Relaxed structures: Pm-3m YPd3(100) on Pnma CaH2(001)

6 cells of YPd3(100) on 5 of CaH2(001), with [011] along [100]; the film is strained by +2.3% and +1.9% in the plane and −2.2% along its normal. The learned potential PET-MAD placed the film on the substrate, for up to three pairs of terminations. DFT then relaxed up to 6 Å on each side of the interface, with the rest of the substrate held and the rest of the film rigid, and the same atoms of each slab alone.

The interface (60 Ca, 120 H, 54 Pd and 18 Y atoms), relaxed in r2SCAN+rVV10:
252
Lattice="0 5.8846 0 -17.7142 0 0 0 0 44.8" pbc="T T F"
H -15.06 3.159 7.192
H -11.517 3.159 7.192
H -7.974 3.159 7.192
H -4.432 3.159 7.192
H -0.889 3.159 7.192
H -16.832 0.756 7.65
H -13.289 0.756 7.65
H -9.746 0.756 7.65
H -6.203 0.756 7.65
H -2.66 0.756 7.65
Ca -16.828 4.405 7.679
Ca -13.285 4.405 7.679
Ca -9.742 4.405 7.679
Ca -6.199 4.405 7.679
Ca -2.656 4.405 7.679
H -15.057 5.096 8.811
H -11.514 5.096 8.811
H -7.971 5.096 8.811
H -4.429 5.096 8.811
H -0.886 5.096 8.811
Ca -15.059 1.442 8.919
Ca -11.516 1.442 8.919
Ca -7.973 1.442 8.919
Ca -4.43 1.442 8.919
Ca -0.887 1.442 8.919
H -16.831 3.072 9.518
H -13.288 3.072 9.518
H -9.745 3.072 9.518
H -6.203 3.072 9.518
H -2.66 3.072 9.518
H -16.827 0.136 10.43
H -13.284 0.136 10.43
H -9.742 0.136 10.43
H -6.199 0.136 10.43
H -2.656 0.136 10.43
Ca -15.057 4.358 10.886
Ca -11.514 4.358 10.886
Ca -7.972 4.358 10.886
Ca -4.429 4.358 10.886
Ca -0.886 4.358 10.886
H -15.057 2.085 11.127
H -11.514 2.085 11.127
H -7.971 2.085 11.127
H -4.428 2.085 11.127
H -0.886 2.085 11.127
H -16.828 3.787 12.081
H -13.286 3.787 12.081
H -9.743 3.787 12.081
H -6.2 3.787 12.081
H -2.657 3.787 12.081
Ca -16.828 1.533 12.354
Ca -13.286 1.533 12.354
Ca -9.743 1.533 12.354
Ca -6.2 1.533 12.354
Ca -2.657 1.533 12.354
H -15.057 5.726 12.783
H -11.514 5.726 12.783
H -7.971 5.726 12.783
H -4.428 5.726 12.783
H -0.886 5.726 12.783
H -15.057 2.784 13.787
H -11.514 2.784 13.787
H -7.971 2.784 13.787
H -4.428 2.784 13.787
H -0.886 2.784 13.787
Ca -16.828 4.475 14.216
Ca -13.286 4.475 14.216
Ca -9.743 4.475 14.216
Ca -6.2 4.475 14.216
Ca -2.657 4.475 14.216
H -16.828 0.845 14.489
H -13.286 0.845 14.489
H -9.743 0.845 14.489
H -6.2 0.845 14.489
H -2.657 0.845 14.489
H -15.057 5.04 15.463
H -11.514 5.04 15.463
H -7.971 5.04 15.463
H -4.428 5.04 15.463
H -0.886 5.04 15.463
Ca -15.057 1.41 15.735
Ca -11.514 1.41 15.735
Ca -7.971 1.41 15.735
Ca -4.428 1.41 15.735
Ca -0.886 1.41 15.735
H -16.828 3.101 16.164
H -13.286 3.101 16.164
H -9.743 3.101 16.164
H -6.2 3.101 16.164
H -2.657 3.101 16.164
H -16.828 0.158 17.169
H -13.286 0.158 17.169
H -9.743 0.158 17.169
H -6.2 0.158 17.169
H -2.657 0.158 17.169
Ca -15.057 4.352 17.598
Ca -11.514 4.352 17.598
Ca -7.971 4.352 17.598
Ca -4.428 4.352 17.598
Ca -0.886 4.352 17.598
H -15.057 2.097 17.87
H -11.514 2.097 17.87
H -7.971 2.097 17.87
H -4.428 2.097 17.87
H -0.886 2.097 17.87
H -16.828 3.787 18.845
H -13.286 3.787 18.845
H -9.743 3.787 18.845
H -6.2 3.787 18.845
H -2.657 3.787 18.845
Ca -16.828 1.533 19.117
Ca -13.286 1.533 19.117
Ca -9.743 1.533 19.117
Ca -6.2 1.533 19.117
Ca -2.657 1.533 19.117
H -15.057 5.726 19.546
H -11.514 5.726 19.546
H -7.971 5.726 19.546
H -4.428 5.726 19.546
H -0.886 5.726 19.546
H -15.057 2.784 20.55
H -11.514 2.784 20.55
H -7.971 2.784 20.55
H -4.428 2.784 20.55
H -0.886 2.784 20.55
Ca -16.828 4.475 20.98
Ca -13.286 4.475 20.98
Ca -9.743 4.475 20.98
Ca -6.2 4.475 20.98
Ca -2.657 4.475 20.98
H -16.828 0.848 21.21
H -13.292 0.843 21.21
H -9.745 0.84 21.233
H -6.199 0.841 21.233
H -2.65 0.843 21.211
H -15.052 5.026 22.174
H -11.506 5.002 22.22
H -4.435 4.999 22.223
H -0.889 5.026 22.175
H -7.97 4.976 22.253
Ca -15.07 1.395 22.411
Ca -11.543 1.394 22.417
Ca -7.973 1.376 22.448
Ca -4.399 1.394 22.417
Ca -0.871 1.396 22.411
H -16.825 3.145 22.94
H -13.331 3.099 22.941
H -2.607 3.094 22.941
H -6.203 3.047 23.049
H -9.743 3.052 23.04
H -16.825 0.047 23.762
H -9.712 0.049 23.838
H -13.3 0.082 23.755
H -6.228 0.053 23.834
H -2.642 0.085 23.757
Ca -15.015 4.361 24.322
Ca -0.924 4.362 24.324
H -15.141 2.196 24.444
H -11.623 2.163 24.446
H -4.315 2.164 24.448
H -0.787 2.197 24.445
Ca -11.524 4.376 24.425
Ca -4.416 4.382 24.436
H -7.978 2.062 24.539
Ca -7.971 4.34 24.505
Ca -9.878 1.546 25.54
Ca -6.072 1.557 25.524
Ca -16.82 1.449 25.637
Ca -13.416 1.506 25.592
Ca -2.515 1.512 25.584
H -15.105 0.056 25.821
H -0.825 0.058 25.824
H -13.205 3.739 25.912
H -2.727 3.749 25.886
H -9.746 3.809 25.942
H -6.188 3.812 25.926
H -11.573 0.118 26.01
H -4.381 0.121 26.05
H -7.939 0.355 26.689
H -16.797 3.682 26.741
Pd -12.424 3.338 27.532
Pd -3.439 3.341 27.541
Pd -15.235 0.062 27.581
Pd -0.666 0.063 27.581
Pd -12.157 0.207 27.65
Pd -15.33 3.108 27.567
Pd -0.546 3.108 27.573
Pd -9.375 3.23 27.601
Pd -6.498 3.237 27.605
Pd -9.343 0.062 27.715
Pd -6.522 0.068 27.713
Pd -3.715 0.214 27.66
Y -16.795 1.628 29.537
Pd -13.818 1.65 29.529
Pd -2.058 1.652 29.537
Y -10.892 1.737 29.583
Pd -7.937 1.739 29.572
Y -4.983 1.741 29.584
Pd -16.795 4.621 29.618
Y -13.829 4.597 29.632
Y -2.045 4.598 29.641
Pd -10.89 4.619 29.682
Y -7.935 4.605 29.727
Pd -4.985 4.618 29.687
Pd -15.315 0.198 31.569
Pd -12.368 0.215 31.579
Pd -9.417 0.23 31.584
Pd -6.457 0.23 31.585
Pd -3.506 0.216 31.582
Pd -0.557 0.199 31.572
Pd -15.322 3.116 31.559
Pd -12.382 3.128 31.594
Pd -9.419 3.127 31.611
Pd -6.455 3.128 31.613
Pd -3.493 3.127 31.598
Pd -0.549 3.118 31.562
Y -16.795 1.667 33.559
Pd -13.84 1.668 33.568
Y -10.891 1.667 33.559
Pd -7.935 1.668 33.568
Y -4.986 1.667 33.559
Pd -2.03 1.668 33.568
Pd -16.792 4.61 33.568
Y -13.843 4.609 33.559
Pd -10.888 4.61 33.568
Y -7.938 4.609 33.559
Pd -4.983 4.61 33.568
Y -2.034 4.609 33.559
Pd -15.316 0.198 35.587
Pd -12.362 0.197 35.588
Pd -9.411 0.198 35.587
Pd -6.457 0.197 35.588
Pd -3.506 0.198 35.587
Pd -0.552 0.197 35.588
Pd -15.314 3.139 35.588
Pd -12.363 3.14 35.587
Pd -9.409 3.139 35.588
Pd -6.459 3.14 35.587
Pd -3.505 3.139 35.588
Pd -0.554 3.14 35.587
Pd -13.839 1.668 37.379
Pd -7.935 1.668 37.379
Pd -2.03 1.668 37.379
Pd -16.792 4.61 37.379
Pd -10.887 4.61 37.379
Pd -4.982 4.61 37.379
Y -16.79 1.671 37.614
Y -10.885 1.671 37.614
Y -4.98 1.671 37.614
Y -13.838 4.613 37.614
Y -7.933 4.613 37.614
Y -2.028 4.613 37.614

The strained slab of Pm-3m YPd3(100) alone (54 Pd and 18 Y atoms), relaxed in r2SCAN+rVV10:
72
Lattice="0 5.8846 0 -17.7142 0 0 0 0 23.04" pbc="T T F"
Pd -15.312 0.203 6.561
Pd -12.36 0.203 6.561
Pd -9.407 0.203 6.561
Pd -6.455 0.203 6.561
Pd -3.502 0.203 6.561
Pd -0.551 0.203 6.561
Pd -15.312 3.145 6.561
Pd -12.359 3.145 6.561
Pd -9.408 3.145 6.561
Pd -6.455 3.145 6.561
Pd -3.503 3.145 6.561
Pd -0.55 3.145 6.561
Y -16.788 1.673 8.448
Y -10.884 1.673 8.448
Y -4.979 1.673 8.448
Y -13.836 4.615 8.448
Y -7.931 4.615 8.448
Y -2.027 4.615 8.448
Pd -13.836 1.674 8.499
Pd -7.931 1.674 8.499
Pd -2.026 1.674 8.499
Pd -16.788 4.616 8.499
Pd -10.884 4.616 8.499
Pd -4.979 4.616 8.499
Pd -15.312 0.203 10.468
Pd -12.36 0.202 10.468
Pd -9.407 0.203 10.468
Pd -6.455 0.202 10.468
Pd -3.502 0.203 10.468
Pd -0.55 0.202 10.468
Pd -15.312 3.144 10.468
Pd -12.359 3.145 10.468
Pd -9.408 3.144 10.468
Pd -6.455 3.145 10.468
Pd -3.503 3.144 10.468
Pd -0.55 3.145 10.468
Y -16.79 1.672 12.425
Pd -13.834 1.674 12.434
Y -10.885 1.672 12.425
Pd -7.93 1.674 12.434
Y -4.98 1.672 12.425
Pd -2.025 1.674 12.434
Pd -16.787 4.616 12.434
Y -13.837 4.614 12.425
Pd -10.882 4.616 12.434
Y -7.933 4.614 12.425
Pd -4.977 4.616 12.434
Y -2.028 4.614 12.425
Pd -15.31 0.203 14.454
Pd -12.356 0.202 14.454
Pd -9.405 0.203 14.454
Pd -6.452 0.202 14.454
Pd -3.501 0.203 14.454
Pd -0.547 0.202 14.454
Pd -15.309 3.145 14.454
Pd -12.358 3.146 14.454
Pd -9.404 3.145 14.454
Pd -6.453 3.146 14.454
Pd -3.499 3.145 14.454
Pd -0.548 3.146 14.454
Pd -13.834 1.673 16.245
Pd -7.929 1.673 16.245
Pd -2.024 1.673 16.245
Pd -16.786 4.615 16.245
Pd -10.881 4.615 16.245
Pd -4.976 4.615 16.245
Y -16.784 1.676 16.48
Y -10.88 1.676 16.48
Y -4.975 1.676 16.48
Y -13.832 4.618 16.48
Y -7.927 4.618 16.48
Y -2.022 4.618 16.48

The interface (60 Ca, 120 H, 54 Pd and 18 Y atoms), relaxed in r2SCAN+rVV10:
252
Lattice="0 5.8846 0 -17.7142 0 0 0 0 44.8" pbc="T T F"
H -15.06 3.159 7.022
H -11.517 3.159 7.022
H -7.974 3.159 7.022
H -4.432 3.159 7.022
H -0.889 3.159 7.022
H -16.832 0.756 7.48
H -13.289 0.756 7.48
H -9.746 0.756 7.48
H -6.203 0.756 7.48
H -2.66 0.756 7.48
Ca -16.828 4.405 7.508
Ca -13.285 4.405 7.508
Ca -9.742 4.405 7.508
Ca -6.199 4.405 7.508
Ca -2.656 4.405 7.508
H -15.057 5.096 8.64
H -11.514 5.096 8.64
H -7.971 5.096 8.64
H -4.429 5.096 8.64
H -0.886 5.096 8.64
Ca -15.059 1.442 8.749
Ca -11.516 1.442 8.749
Ca -7.973 1.442 8.749
Ca -4.43 1.442 8.749
Ca -0.887 1.442 8.749
H -16.831 3.072 9.348
H -13.288 3.072 9.348
H -9.745 3.072 9.348
H -6.203 3.072 9.348
H -2.66 3.072 9.348
H -16.827 0.136 10.26
H -13.284 0.136 10.26
H -9.742 0.136 10.26
H -6.199 0.136 10.26
H -2.656 0.136 10.26
Ca -15.057 4.358 10.716
Ca -11.514 4.358 10.716
Ca -7.972 4.358 10.716
Ca -4.429 4.358 10.716
Ca -0.886 4.358 10.716
H -15.057 2.085 10.957
H -11.514 2.085 10.957
H -7.971 2.085 10.957
H -4.428 2.085 10.957
H -0.886 2.085 10.957
H -16.828 3.787 11.911
H -13.286 3.787 11.911
H -9.743 3.787 11.911
H -6.2 3.787 11.911
H -2.657 3.787 11.911
Ca -16.828 1.533 12.183
Ca -13.286 1.533 12.183
Ca -9.743 1.533 12.183
Ca -6.2 1.533 12.183
Ca -2.657 1.533 12.183
H -15.057 5.726 12.613
H -11.514 5.726 12.613
H -7.971 5.726 12.613
H -4.428 5.726 12.613
H -0.886 5.726 12.613
H -15.057 2.784 13.617
H -11.514 2.784 13.617
H -7.971 2.784 13.617
H -4.428 2.784 13.617
H -0.886 2.784 13.617
Ca -16.828 4.475 14.046
Ca -13.286 4.475 14.046
Ca -9.743 4.475 14.046
Ca -6.2 4.475 14.046
Ca -2.657 4.475 14.046
H -16.828 0.845 14.319
H -13.286 0.845 14.319
H -9.743 0.845 14.319
H -6.2 0.845 14.319
H -2.657 0.845 14.319
H -15.057 5.04 15.293
H -11.514 5.04 15.293
H -7.971 5.04 15.293
H -4.428 5.04 15.293
H -0.886 5.04 15.293
Ca -15.057 1.41 15.565
Ca -11.514 1.41 15.565
Ca -7.971 1.41 15.565
Ca -4.428 1.41 15.565
Ca -0.886 1.41 15.565
H -16.828 3.101 15.994
H -13.286 3.101 15.994
H -9.743 3.101 15.994
H -6.2 3.101 15.994
H -2.657 3.101 15.994
H -16.828 0.158 16.999
H -13.286 0.158 16.999
H -9.743 0.158 16.999
H -6.2 0.158 16.999
H -2.657 0.158 16.999
Ca -15.057 4.352 17.428
Ca -11.514 4.352 17.428
Ca -7.971 4.352 17.428
Ca -4.428 4.352 17.428
Ca -0.886 4.352 17.428
H -15.057 2.097 17.7
H -11.514 2.097 17.7
H -7.971 2.097 17.7
H -4.428 2.097 17.7
H -0.886 2.097 17.7
H -16.828 3.787 18.674
H -13.286 3.787 18.674
H -9.743 3.787 18.674
H -6.2 3.787 18.674
H -2.657 3.787 18.674
Ca -16.828 1.533 18.947
Ca -13.286 1.533 18.947
Ca -9.743 1.533 18.947
Ca -6.2 1.533 18.947
Ca -2.657 1.533 18.947
H -15.057 5.726 19.376
H -11.514 5.726 19.376
H -7.971 5.726 19.376
H -4.428 5.726 19.376
H -0.886 5.726 19.376
H -15.057 2.784 20.38
H -11.514 2.784 20.38
H -7.971 2.784 20.38
H -4.428 2.784 20.38
H -0.886 2.784 20.38
Ca -16.828 4.475 20.809
Ca -13.286 4.475 20.809
Ca -9.743 4.475 20.809
Ca -6.2 4.475 20.809
Ca -2.657 4.475 20.809
H -9.734 0.833 21.046
H -6.209 0.834 21.046
H -16.828 0.823 21.066
H -13.298 0.862 21.061
H -2.644 0.862 21.061
H -11.516 5.018 21.998
H -4.426 5.019 21.996
H -15.046 4.999 22.083
H -7.971 4.987 22.101
H -0.896 4.999 22.084
Ca -11.497 1.393 22.241
Ca -4.444 1.393 22.241
Ca -15.078 1.392 22.287
Ca -7.971 1.4 22.259
Ca -0.865 1.392 22.288
H -16.829 3.071 22.702
H -9.806 3.073 22.749
H -6.136 3.073 22.751
H -13.286 3.101 22.974
H -2.656 3.101 22.968
H -13.188 0.129 23.609
H -9.788 0.099 23.648
H -6.152 0.101 23.645
H -2.752 0.127 23.61
H -16.827 5.867 23.732
Ca -11.499 4.396 24.123
Ca -4.441 4.396 24.119
H -11.463 2.162 24.305
H -7.97 2.192 24.289
H -4.474 2.163 24.304
Ca -15.085 4.335 24.308
Ca -0.854 4.333 24.309
H -15.142 2.114 24.369
H -0.801 2.113 24.37
Ca -7.969 4.369 24.427
Ca -13.243 1.639 25.323
Ca -2.698 1.633 25.328
Ca -9.705 1.536 25.43
Ca -6.232 1.54 25.428
Ca -16.827 1.235 25.634
H -16.824 3.646 25.638
H -10.007 3.746 25.579
H -5.929 3.748 25.579
H -14.754 0.118 25.811
H -1.18 0.117 25.811
H -7.967 0.21 25.798
H -13.388 3.798 26.214
H -2.544 3.794 26.216
H -11.549 0.021 26.286
H -4.396 0.015 26.277
Pd -11.021 0.559 27.839
Pd -4.898 0.562 27.834
Pd -13.816 3.159 27.79
Pd -2.104 3.159 27.79
Y -10.864 3.56 27.841
Y -5.056 3.563 27.838
Y -13.942 0.144 27.989
Y -1.976 0.146 27.992
Y -7.96 0.267 28.048
Pd -7.96 3.215 28.013
Y -16.817 3.496 27.984
Pd -16.817 0.455 28.378
Pd -9.52 1.836 29.823
Pd -6.399 1.836 29.822
Pd -12.383 1.875 29.825
Pd -3.538 1.875 29.824
Pd -15.215 1.946 29.872
Pd -0.703 1.947 29.873
Pd -12.372 4.77 29.894
Pd -9.479 4.797 29.892
Pd -6.44 4.797 29.891
Pd -3.547 4.77 29.893
Pd -15.276 4.739 29.968
Pd -0.642 4.739 29.969
Pd -16.816 0.4 31.85
Y -13.84 0.416 31.915
Pd -10.91 0.377 31.893
Y -7.959 0.403 31.896
Pd -5.009 0.376 31.893
Y -2.08 0.416 31.915
Y -16.816 3.295 31.941
Pd -13.845 3.332 31.931
Y -10.907 3.296 31.91
Pd -7.959 3.312 31.852
Y -5.012 3.296 31.909
Pd -2.073 3.331 31.931
Pd -15.34 1.854 33.864
Pd -12.388 1.853 33.864
Pd -9.435 1.854 33.864
Pd -6.483 1.853 33.864
Pd -3.531 1.854 33.864
Pd -0.578 1.853 33.864
Pd -15.34 4.795 33.864
Pd -12.388 4.796 33.864
Pd -9.435 4.795 33.864
Pd -6.483 4.796 33.864
Pd -3.531 4.795 33.864
Pd -0.578 4.796 33.864
Pd -16.816 0.384 35.847
Pd -10.911 0.384 35.847
Pd -5.007 0.384 35.847
Pd -13.864 3.326 35.847
Pd -7.959 3.326 35.847
Pd -2.054 3.326 35.847
Y -13.862 0.383 35.89
Y -7.957 0.383 35.89
Y -2.053 0.383 35.89
Y -16.814 3.326 35.89
Y -10.91 3.326 35.89
Y -5.005 3.326 35.89
Pd -15.338 1.856 37.774
Pd -12.388 1.855 37.774
Pd -9.434 1.856 37.774
Pd -6.483 1.855 37.774
Pd -3.529 1.856 37.774
Pd -0.578 1.855 37.774
Pd -15.34 4.798 37.774
Pd -12.386 4.798 37.774
Pd -9.435 4.798 37.774
Pd -6.481 4.798 37.774
Pd -3.531 4.798 37.774
Pd -0.577 4.798 37.774

The strained slab of Pm-3m YPd3(100) alone (54 Pd and 18 Y atoms), relaxed in r2SCAN+rVV10:
72
Lattice="0 5.8846 0 -17.7142 0 0 0 0 23.04" pbc="T T F"
Y -13.859 0.383 6.638
Y -7.954 0.384 6.638
Y -2.049 0.383 6.638
Y -16.811 3.326 6.638
Y -10.906 3.326 6.637
Y -5.002 3.326 6.638
Pd -16.812 0.383 6.793
Pd -10.907 0.383 6.793
Pd -5.002 0.383 6.793
Pd -13.86 3.326 6.793
Pd -7.955 3.326 6.793
Pd -2.05 3.326 6.793
Pd -15.335 1.854 8.594
Pd -12.383 1.855 8.594
Pd -9.431 1.855 8.594
Pd -6.478 1.855 8.594
Pd -3.526 1.855 8.594
Pd -0.573 1.855 8.594
Pd -15.335 4.797 8.594
Pd -12.383 4.797 8.594
Pd -9.431 4.797 8.594
Pd -6.478 4.797 8.594
Pd -3.526 4.797 8.594
Pd -0.574 4.797 8.594
Pd -16.811 0.383 10.597
Y -13.859 0.384 10.619
Pd -10.907 0.383 10.597
Y -7.954 0.384 10.619
Pd -5.002 0.383 10.597
Y -2.05 0.384 10.619
Y -16.811 3.326 10.619
Pd -13.859 3.326 10.597
Y -10.907 3.326 10.619
Pd -7.954 3.326 10.597
Y -5.002 3.326 10.619
Pd -2.05 3.326 10.597
Pd -15.335 1.855 12.571
Pd -12.383 1.854 12.57
Pd -9.431 1.855 12.571
Pd -6.479 1.854 12.57
Pd -3.526 1.855 12.571
Pd -0.574 1.854 12.57
Pd -15.336 4.796 12.57
Pd -12.383 4.797 12.571
Pd -9.431 4.796 12.57
Pd -6.479 4.797 12.571
Pd -3.526 4.796 12.57
Pd -0.574 4.797 12.571
Pd -16.811 0.384 14.554
Y -13.857 0.384 14.597
Pd -10.907 0.384 14.554
Y -7.953 0.384 14.597
Pd -5.002 0.384 14.554
Y -2.048 0.384 14.597
Y -16.81 3.326 14.597
Pd -13.859 3.327 14.554
Y -10.905 3.326 14.597
Pd -7.954 3.327 14.554
Y -5 3.326 14.597
Pd -2.05 3.327 14.554
Pd -15.334 1.857 16.481
Pd -12.383 1.856 16.481
Pd -9.429 1.857 16.481
Pd -6.478 1.856 16.481
Pd -3.524 1.857 16.481
Pd -0.574 1.856 16.481
Pd -15.335 4.798 16.481
Pd -12.382 4.799 16.481
Pd -9.431 4.798 16.481
Pd -6.477 4.799 16.481
Pd -3.526 4.798 16.481
Pd -0.572 4.799 16.481
